Relaxed structures from a DFT study of the aqueous cleavage of the Ge-O bond of Ge(OH)2F-OSiH3 (a cluster model of SiGe's oxide) by HF with H3O⁺; 3 further explicit waters, its parts already together

They can include metastable forms and fragments. Learned potentials proposed many of the starting structures.

The reactants' complex (2 F, 1 Ge, 15 H, 7 O and 1 Si atoms, charge +1, singlet), relaxed in B3LYP-D4 in a continuum of water:
26
pbc="F F F"
O 1.692 -0.426 0.32
Ge 0.368 -0.92 1.368
O 0.163 0.163 2.72
F 0.734 -2.472 2.097
O -1.103 -1.177 0.414
Si -2.651 -1.709 0.785
F -0.184 1.868 -2.205
O -0.6 -0.471 -2.181
O 0.006 2.757 1.847
O 1.778 -1.629 -2.108
O 1.333 2.13 -0.326
H 1.765 -0.936 -0.532
H 0.081 1.113 2.444
H -3.184 -0.922 1.92
H -2.605 -3.146 1.138
H -3.451 -1.49 -0.438
H 1.588 1.184 -0.108
H -0.878 -0.701 -1.256
H -0.42 0.619 -2.208
H 0.286 -0.928 -2.292
H 0.427 3.418 2.422
H -0.902 3.074 1.708
H 1.797 -2.599 -2.161
H 2.48 -1.318 -2.703
H 0.668 2.065 -1.143
H 0.814 2.455 0.479

The products' complex (2 F, 1 Ge, 15 H, 7 O and 1 Si atoms, charge +1, singlet), relaxed in B3LYP-D4 in a continuum of water:
26
pbc="F F F"
O -1.568 1.441 -0.824
Ge -0.416 2.544 0.329
O -0.886 1.435 1.652
F -1.449 3.894 -0.156
O 0.582 -0.84 1.561
Si 0.275 -2.26 2.378
F 0.548 3.636 1.414
O 0.97 2.19 -0.76
O 0.631 -1.731 -2.439
O -1.585 -1.089 -0.896
O 1.79 -0.279 -0.619
H -1.534 0.402 -0.825
H -0.623 1.808 2.511
H 0.437 -2.057 3.838
H 1.273 -3.229 1.877
H -1.101 -2.736 2.098
H 0.659 -1.387 -3.348
H 1.734 2.748 -0.534
H 1.389 -0.838 -1.365
H 1.495 0.683 -0.752
H 0.946 -2.649 -2.496
H -0.022 -0.057 1.652
H -2.415 -1.379 -1.305
H -1.609 1.73 -1.751
H -0.869 -1.405 -1.494
H 1.346 -0.576 0.257

An intermediate (2 F, 1 Ge, 15 H, 7 O and 1 Si atoms, charge +1, singlet), relaxed in B3LYP-D4 in a continuum of water:
26
pbc="F F F"
O 1.335 2.434 -2.384
Ge 0.881 1.44 -0.972
O 0.063 2.106 0.502
F -0.782 1.205 -1.731
O 1.172 -0.351 -0.999
Si 2.662 -1.117 -0.977
F 2.538 1.704 -0.181
O -2.732 -0.171 -0.616
O -0.685 -1.44 2.417
O -0.797 -1.837 -0.177
O -1.823 0.818 1.626
H 2.245 2.757 -2.282
H 0.724 2.394 1.154
H 2.384 -2.512 -1.388
H 3.583 -0.476 -1.941
H 3.247 -1.113 0.382
H -1.185 -2.034 3.001
H -2.213 0.417 -1.214
H -1.648 -1.331 -0.401
H -3.617 -0.288 -0.996
H -1.402 0.005 2.045
H 0.207 -1.378 2.798
H -0.717 -1.8 0.83
H -0.034 -1.266 -0.54
H -1.052 1.363 1.199
H -2.356 0.47 0.843

An intermediate (2 F, 1 Ge, 15 H, 7 O and 1 Si atoms, charge +1, singlet), relaxed in B3LYP-D4 in a continuum of water:
26
pbc="F F F"
O -0.117 -0.905 0.81
Ge 1.378 0.352 1.019
O 1.368 0.617 -0.757
F 2.818 1.436 1.27
O 0.338 1.259 2.123
Si 0.592 2.612 3.049
F 2.298 -1.041 1.603
O -0.907 -1.701 -3.083
O 0.281 -2.881 -0.896
O -0.849 0.614 -2.085
O -2.367 0.357 0.058
H 0.029 -1.662 0.163
H -0.452 -2.232 -2.384
H 0.964 3.773 2.206
H -0.695 2.884 3.731
H 1.65 2.372 4.059
H 2.045 1.261 -1.028
H -0.367 -1.798 -3.884
H -0.88 -0.322 -2.551
H -0.988 -0.472 0.589
H -0.104 -3.724 -0.604
H 1.23 -3.06 -1.008
H 0.046 0.659 -1.603
H -1.532 0.588 -1.348
H -3.195 -0.147 -0.006
H -2.584 1.163 0.557

An intermediate (2 F, 1 Ge, 15 H, 7 O and 1 Si atoms, charge +1, singlet), relaxed in B3LYP-D4 in a continuum of water:
26
pbc="F F F"
O -1.152 0.24 -1.281
Ge -0.936 0.914 0.365
O -0.029 0.037 1.628
F -2.552 0.238 0.885
O 0.757 1.768 -0.183
Si 1.216 3.395 -0.034
F -1.494 2.559 0.702
O 2.34 0.126 -1.161
O -2.616 -2.53 0.771
O -0.826 -2.372 -1.026
O 1.355 -1.956 0.293
H -0.51 0.607 -1.912
H 0.978 -1.336 0.962
H 1.114 3.793 1.383
H 2.619 3.428 -0.5
H 0.352 4.227 -0.893
H -0.969 -1.41 -1.291
H 2.148 -0.718 -0.68
H 1.471 1.081 -0.597
H 3.269 0.337 -0.973
H -3.467 -2.895 0.478
H -1.565 -2.539 -0.316
H -2.768 -1.57 0.897
H -0.639 -0.43 2.225
H 0.061 -2.354 -0.522
H 1.842 -2.641 0.778

An intermediate (2 F, 1 Ge, 15 H, 7 O and 1 Si atoms, charge +1, singlet), relaxed in B3LYP-D4 in a continuum of water:
26
pbc="F F F"
O 0.604 -2.634 -0.308
Ge 1.114 -0.684 -0.247
O -0.728 -0.334 -0.818
F 2.704 -1.251 0.38
O 1.436 1.081 -0.125
Si 2.128 2.153 -1.162
F 1.62 -0.876 -1.968
O -0.871 1.22 2.381
O 0.401 -0.799 1.563
O -2.037 -2.583 -0.185
O -1.754 1.98 -0.115
H -0.378 -2.821 -0.246
H -1.396 -1.039 -0.6
H 2.19 3.458 -0.459
H 3.503 1.739 -1.54
H 1.322 2.31 -2.4
H -1.112 0.564 -0.564
H 0.928 -3.074 -1.114
H -0.29 1.884 2.783
H -1.213 1.632 1.552
H 1.072 -1.058 2.218
H -1.365 2.758 -0.547
H -0.095 0.05 1.923
H -2.472 -2.689 0.677
H -2.597 -3.047 -0.828
H -2.712 2.057 -0.253

An intermediate (2 F, 1 Ge, 15 H, 7 O and 1 Si atoms, charge +1, singlet), relaxed in B3LYP-D4 in a continuum of water:
26
pbc="F F F"
O 1.292 -2.386 0.065
Ge 1.074 -0.396 0.287
O -0.615 -0.498 -0.736
F 2.675 -0.331 1.119
O 0.902 1.534 0.242
Si 1.69 2.603 -0.817
F 1.879 -0.289 -1.326
O -0.438 -2.937 -1.865
O 0.11 -0.594 1.803
O -1.135 2.395 1.339
O -2.738 0.286 0.624
H -1.102 -3.634 -1.737
H -0.753 -1.345 -1.236
H 1.374 3.948 -0.291
H 3.138 2.33 -0.755
H 1.162 2.444 -2.186
H -1.45 -0.28 -0.221
H 0.729 -2.77 -0.67
H -0.138 -3.018 -2.785
H 1.057 -2.871 0.877
H 0.668 -0.422 2.577
H -3.026 -0.3 1.344
H 0.033 1.909 0.765
H -1.807 1.687 1.175
H -1.044 2.46 2.303
H -3.538 0.474 0.106

An intermediate (2 F, 1 Ge, 15 H, 7 O and 1 Si atoms, charge +1, singlet), relaxed in B3LYP-D4 in a continuum of water:
26
pbc="F F F"
O -1.246 0.573 1.524
Ge -1.097 -0.931 0.44
O -1.271 -0.151 -1.203
F -0.672 -2.009 1.842
O 0.832 -0.634 0.34
Si 1.961 -1.084 1.53
F -2.847 -1.382 0.572
O -0.179 2.232 -1.625
O -0.751 -2.701 -0.604
O -0.147 2.666 0.889
O 1.912 0.502 -1.611
H -2.158 0.735 1.811
H -0.716 1.392 -1.559
H 3.223 -0.465 1.072
H 2.094 -2.552 1.574
H 1.547 -0.525 2.83
H -2.182 -0.253 -1.522
H -0.629 1.731 1.202
H 1.303 1.243 -1.839
H -0.63 2.824 -2.246
H -0.982 -3.51 -0.114
H 1.946 -0.065 -2.398
H -1.204 -2.753 -1.464
H 0.77 2.669 1.216
H -0.113 2.618 -0.137
H 1.236 -0.171 -0.521

An intermediate (2 F, 1 Ge, 15 H, 7 O and 1 Si atoms, charge +1, singlet), relaxed in B3LYP-D4 in a continuum of water:
26
pbc="F F F"
O 0.498 1.783 -0.193
Ge 1.195 0.111 -0.587
O 1.32 -0.204 1.412
F 2.893 0.745 -0.544
O 1.672 -1.637 -0.737
Si 2.239 -2.494 -2.021
F 1.017 0.344 -2.379
O -1.515 2.104 1.206
O -0.705 -0.535 -0.449
O -0.904 0.165 2.87
O -2.854 1.004 -0.803
H 1.211 2.421 -0.036
H 1.645 -1.102 1.597
H 3.365 -1.803 -2.698
H 2.719 -3.797 -1.497
H 1.171 -2.751 -3.022
H 0.487 -0.083 1.953
H -1.498 -0.605 2.881
H -2.215 1.781 0.569
H -0.617 2.019 0.633
H -0.842 -1.4 -0.869
H -2.934 1.561 -1.596
H -1.482 0.049 -0.685
H -0.75 0.391 3.802
H -1.416 1.396 1.915
H -3.701 0.536 -0.722
